Relaxed structures: P63mc BeO(10-10) on P6322 BaAl2O4(0001)

2 cells of BeO(10-10) on 1 of BaAl2O4(0001), with [1-213] along [11-20]; the film is strained by +2.8% and −3.6% in the plane and +0.5% along its normal. The learned potential PET-MAD placed the film on the substrate, for up to three pairs of terminations. DFT then relaxed up to 6 Å on each side of the interface, with the rest of the substrate held and the rest of the film rigid, and the same atoms of each slab alone.

The strained slab of P63mc BeO(10-10) alone (28 Be and 28 O atoms), relaxed in r2SCAN+rVV10:
56
Lattice="5.1834 0 0 -2.5917 4.489 0 0 0 28" pbc="T T F"
O -0.131 1.582 6.619
O 1.165 3.827 6.619
Be 1.153 0.841 6.841
Be 2.449 3.086 6.841
Be 3.895 0.754 7.263
O 2.429 1.601 7.335
Be 0.007 2.999 7.263
O -1.458 3.845 7.335
O 4.38 0.474 8.927
O 0.492 2.719 8.927
Be 1.927 1.891 8.965
Be -1.961 4.136 8.965
O 1.784 0.477 9.717
Be -0.637 1.874 9.698
O 3.08 2.722 9.717
Be 0.658 4.119 9.698
Be 1.295 0.761 11.268
O -0.16 1.597 11.254
Be 2.591 3.006 11.268
O 1.135 3.842 11.254
Be 3.886 0.76 12.051
O 2.432 1.599 12.065
Be -0.001 3.004 12.051
O -1.455 3.843 12.065
O 4.375 0.475 13.595
Be 1.943 1.883 13.608
O 0.488 2.72 13.595
Be -1.945 4.128 13.608
O 1.784 0.477 14.405
Be -0.649 1.882 14.392
O 3.08 2.721 14.405
Be 0.647 4.127 14.392
Be 1.295 0.761 15.948
O -0.16 1.597 15.935
Be 2.591 3.006 15.948
O 1.135 3.842 15.935
Be 3.886 0.76 16.732
O 2.432 1.599 16.745
Be -0.001 3.004 16.732
O -1.455 3.843 16.745
O 4.38 0.475 18.277
Be 1.953 1.875 18.296
O 0.492 2.72 18.277
Be -1.934 4.119 18.296
Be -0.664 1.891 19.025
Be 0.632 4.136 19.025
O 1.789 0.473 19.068
O 3.085 2.718 19.068
Be 1.306 0.754 20.72
O -0.158 1.597 20.65
Be 2.602 2.998 20.72
O 1.138 3.842 20.65
Be 3.746 0.84 21.137
Be -0.141 3.084 21.137
O 2.462 1.583 21.372
O -1.426 3.827 21.372

The interface (10 Al, 5 Ba, 28 Be and 48 O atoms), relaxed in r2SCAN+rVV10:
91
Lattice="5.1834 0 0 -2.5917 4.489 0 0 0 50.4" pbc="T T F"
Al 2.585 1.495 6.824
O 3.333 0.004 7.042
O 0.919 1.592 7.034
O 3.5 2.888 7.054
Al -0.005 2.991 7.474
O 0.004 2.99 9.224
Ba 2.587 4.488 9.208
Al 0 2.993 10.963
O 1.823 0 11.44
O -0.911 1.579 11.44
O 1.68 2.91 11.44
Al 2.592 1.496 11.918
Ba 0 0 13.657
O 2.592 1.496 13.657
Al 2.592 1.496 15.396
O 3.361 0 15.873
O 0.911 1.579 15.873
O -1.68 2.91 15.873
Al 0 2.993 16.351
Ba 0 0 18.09
O 0 2.993 18.09
Al 0 2.993 19.829
O 1.823 0 20.307
O -0.911 1.579 20.307
O 1.68 2.91 20.307
Al 2.592 1.496 20.784
O 2.548 1.538 22.524
Ba -2.562 4.444 22.514
Al 2.629 1.405 24.26
O 0.791 4.345 24.561
O -1.582 2.75 24.79
O 0.995 1.507 24.868
Al 0.074 2.934 25.325
Ba 2.621 4.28 26.71
O 0.098 3.208 27.06
Be -0.06 3.532 28.648
O 2.505 2.159 28.838
O -1.396 4.39 28.911
Be 3.777 1.401 29.155
Be 1.342 1.316 29.549
O 1.174 4.381 29.506
O -0.122 2.147 29.583
Be 2.651 3.555 29.613
Be 3.259 0.171 31.149
O 1.836 1.032 31.154
Be -0.597 2.45 31.162
O 3.123 3.27 31.17
Be 0.697 0.191 31.932
O 4.415 1.025 31.926
Be 1.996 2.424 31.941
O 0.537 3.271 31.942
Be 3.931 1.312 33.491
O 2.476 2.148 33.478
Be 0.044 3.556 33.491
O -1.411 4.393 33.478
Be 1.339 1.311 34.275
O -0.115 2.15 34.288
Be 2.635 3.555 34.275
O 1.181 4.394 34.288
Be 3.283 0.19 35.832
O 1.828 1.026 35.818
Be -0.604 2.434 35.832
O 3.124 3.271 35.818
Be 0.691 0.189 36.615
O 4.421 1.027 36.629
Be 1.987 2.433 36.615
O 0.533 3.272 36.629
Be 3.931 1.312 38.172
O 2.476 2.148 38.159
Be 0.044 3.556 38.172
O -1.411 4.393 38.159
Be 1.339 1.311 38.956
O -0.115 2.15 38.969
Be 2.635 3.555 38.956
O 1.181 4.394 38.969
Be 3.294 0.181 40.519
O 1.833 1.026 40.501
Be -0.594 2.426 40.519
O 3.128 3.271 40.501
Be 0.676 0.198 41.248
Be 1.972 2.442 41.248
O 4.425 1.024 41.292
O 0.538 3.268 41.292
Be 3.942 1.305 42.943
O 2.478 2.148 42.874
Be 0.055 3.549 42.943
O -1.409 4.393 42.874
Be 1.199 1.391 43.361
Be 2.495 3.635 43.361
O -0.085 2.133 43.596
O 1.211 4.378 43.596
